Relaxed surfaces of GdZnSn (P63/mmc)

Miller indices refer to the conventional cell with roughly a = 4.5 Å, c = 16.4 Å. A slab's termination, or an adsorbate's site, needn't be the most stable one. Unless it was free, the lattice is the bulk crystal's, which may come from another functional.

A (10-14) slab (16 Gd, 16 Sn and 16 Zn atoms), relaxed in r2SCAN:
48
Lattice="4.4789 0 0 0 22.5079 0 0 0 25.5544" pbc="T T F"
Sn 2.239 1.764 8.012
Sn 0 7.369 7.968
Zn 2.239 12.467 8.235
Zn 0 18.222 8.514
Gd 2.239 5.092 8.579
Gd 0 10.503 8.573
Gd 2.239 16.245 8.617
Gd 0 22.026 8.606
Sn 2.239 19.684 8.742
Sn 0 13.863 8.914
Zn 0 2.633 9.072
Zn 2.239 7.922 9.39
Zn 0 16.009 10.572
Sn 2.239 10.203 10.849
Sn 0 4.403 11.044
Zn 2.239 20.911 11.225
Gd 2.239 13.387 11.338
Gd 0 18.956 11.337
Gd 2.239 2.1 11.36
Gd 0 7.74 11.387
Zn 2.239 5.798 11.473
Sn 0 22.336 11.722
Sn 2.239 16.497 11.971
Zn 0 10.582 12.271
Zn 2.239 18.83 13.287
Sn 0 12.915 13.587
Sn 2.239 7.076 13.835
Zn 0 1.105 14.084
Gd 0 4.804 14.196
Gd 2.239 10.456 14.221
Gd 0 16.024 14.219
Gd 2.239 21.671 14.17
Zn 0 8.5 14.332
Sn 2.239 2.501 14.513
Sn 0 19.208 14.709
Zn 2.239 13.403 14.985
Zn 0 21.49 16.168
Zn 2.239 4.271 16.485
Sn 2.239 15.549 16.643
Sn 0 9.728 16.816
Gd 0 13.167 16.941
Gd 0 1.812 16.978
Gd 2.239 7.386 16.951
Zn 2.239 11.189 17.044
Gd 2.239 18.909 16.984
Zn 0 16.945 17.323
Sn 0 5.14 17.545
Sn 2.239 22.043 17.589

A (0001) slab (8 Gd, 8 Sn and 8 Zn atoms), relaxed in r2SCAN:
24
Lattice="4.4789 0 0 0 7.7577 0 0 0 31.6858" pbc="T T F"
Gd 2.239 3.806 8.156
Sn 2.239 1.189 9.444
Sn 0 5.279 9.508
Zn 0 2.592 10.254
Zn 2.239 6.463 10.372
Gd 0 0.044 11.756
Gd 2.239 3.845 11.78
Zn 0 2.594 13.237
Zn 2.239 6.46 13.196
Sn 2.239 1.288 13.975
Sn 0 5.181 13.961
Gd 2.239 3.891 15.835
Gd 0 7.745 15.851
Sn 0 2.591 17.71
Sn 2.239 6.456 17.725
Zn 2.239 1.285 18.448
Zn 0 5.177 18.489
Gd 0 0.034 19.905
Gd 2.239 3.835 19.93
Zn 0 5.173 21.314
Zn 2.239 1.287 21.431
Sn 0 2.69 22.241
Sn 2.239 6.357 22.177
Gd 0 0.073 23.529

A (10-13) slab (32 Gd, 32 Sn and 32 Zn atoms), relaxed in r2SCAN with the first 38 atoms held:
96
Lattice="8.9578 0 0 -2.2394 20.0321 0 0 0 27.6917" pbc="T T F"
Zn 0 7.27 11.791
Zn 4.479 7.27 11.791
Gd 2.239 18.844 12.109
Gd 6.718 18.844 12.109
Sn 2.239 1.354 12.334
Sn 6.718 1.354 12.334
Zn 0 16.911 12.317
Zn 4.479 16.911 12.317
Sn 2.239 10.995 12.861
Sn 6.718 10.995 12.861
Gd 0 13.273 12.898
Gd 4.479 13.273 12.898
Sn 2.239 15.55 12.935
Sn 6.718 15.55 12.935
Sn 0 5.159 13.461
Sn 4.479 5.159 13.461
Zn 0 9.635 13.478
Zn 4.479 9.635 13.478
Gd 2.239 7.701 13.687
Gd 6.718 7.701 13.687
Zn 0 19.275 14.005
Zn 4.479 19.275 14.005
Gd 0 2.13 14.476
Gd 4.479 2.13 14.476
Zn 2.239 5.017 14.948
Zn 6.718 5.017 14.948
Gd 0 16.591 15.266
Gd 4.479 16.591 15.266
Zn 2.239 14.657 15.475
Zn 6.718 14.657 15.475
Sn 2.239 19.133 15.492
Sn 6.718 19.133 15.492
Sn 0 8.742 16.018
Sn 4.479 8.742 16.018
Gd 2.239 11.019 16.055
Gd 6.718 11.019 16.055
Sn 0 13.297 16.092
Sn 4.479 13.297 16.092
Zn 2.238 4.84 8.102
Zn 6.717 4.84 8.102
Gd -0.003 6.79 8.332
Gd 4.476 6.79 8.332
Zn 2.209 9.737 8.595
Zn 6.688 9.737 8.595
Gd 2.223 1.136 9.006
Gd 6.702 1.136 9.006
Sn 0 3.554 8.965
Sn 4.479 3.554 8.965
Zn 2.241 19.21 9.199
Zn 6.72 19.21 9.199
Sn -0.005 13.293 9.663
Sn 4.474 13.293 9.663
Sn 0.002 17.798 9.669
Sn 4.48 17.798 9.669
Gd 2.239 15.464 9.813
Gd 6.718 15.464 9.813
Zn 2.235 11.983 10.059
Zn 6.714 11.983 10.059
Sn 2.239 7.471 10.371
Sn 6.717 7.471 10.371
Gd -0.006 10.02 10.552
Gd 4.473 10.02 10.552
Zn -0.007 1.623 10.89
Zn 4.471 1.623 10.89
Gd 2.24 4.382 11.33
Gd 6.719 4.382 11.33
Sn 2.24 2.9 16.593
Sn 6.718 2.9 16.593
Zn 2.24 7.391 16.737
Zn 6.719 7.391 16.737
Gd 0 5.432 16.806
Gd 4.479 5.432 16.806
Zn 2.238 17.057 17.236
Zn 6.717 17.057 17.236
Gd 0.005 19.783 17.776
Gd 4.484 19.783 17.776
Zn 0.003 2.563 17.98
Zn 4.482 2.563 17.98
Zn -0.001 11.821 18.287
Zn 4.478 11.821 18.287
Gd 2.236 14.314 18.43
Gd 6.715 14.314 18.43
Sn -0.001 16.589 18.652
Sn 4.478 16.589 18.652
Gd -0.002 8.798 19.151
Gd 4.477 8.798 19.151
Sn 2.241 6.467 19.353
Sn 6.72 6.467 19.353
Sn 2.241 11.082 19.425
Sn 6.719 11.082 19.425
Zn 0.004 5.033 19.673
Zn 4.483 5.033 19.673
Sn 0.003 0.74 19.914
Sn 4.482 0.74 19.914
Gd 2.248 2.972 19.928
Gd 6.726 2.972 19.928

A (10-12) slab (16 Gd, 16 Sn and 16 Zn atoms), relaxed in r2SCAN:
48
Lattice="4.4789 0 0 0 18.0571 0 0 0 29.8347" pbc="T T F"
Sn 2.239 7.792 7.657
Gd 0 10.015 8.003
Zn 2.239 12.06 8.568
Sn 0 13.417 9.116
Zn 2.239 3.627 9.59
Gd 0 6.584 9.649
Gd 2.239 15.731 9.741
Zn 2.239 9.296 9.859
Sn 0 17.872 9.966
Zn 2.239 1.102 10.409
Sn 0 9.441 11.27
Gd 0 2.918 11.415
Gd 2.239 11.963 11.446
Sn 2.239 5.536 11.659
Zn 0 13.89 11.849
Sn 2.239 15.074 12.806
Zn 0 5.372 13.128
Gd 0 17.35 13.15
Gd 2.239 8.296 13.224
Zn 0 11.254 13.228
Sn 2.239 1.553 13.434
Zn 0 2.733 14.38
Sn 2.239 11.161 14.681
Gd 2.239 4.63 14.944
Gd 0 13.7 14.89
Sn 0 7.169 15.154
Zn 2.239 15.596 15.455
Sn 0 16.777 16.4
Zn 2.239 7.076 16.607
Gd 0 10.034 16.61
Gd 2.239 0.98 16.684
Zn 2.239 12.958 16.706
Sn 0 3.256 17.029
Zn 2.239 4.44 17.986
Sn 0 12.794 18.175
Gd 0 6.367 18.389
Gd 2.239 15.411 18.419
Sn 2.239 8.889 18.564
Zn 0 17.228 19.425
Sn 2.239 0.458 19.868
Zn 0 9.037 19.975
Gd 0 2.599 20.093
Gd 2.239 11.746 20.185
Zn 0 14.703 20.244
Sn 2.239 4.912 20.718
Zn 0 6.269 21.268
Gd 2.239 8.314 21.831
Sn 0 10.537 22.178
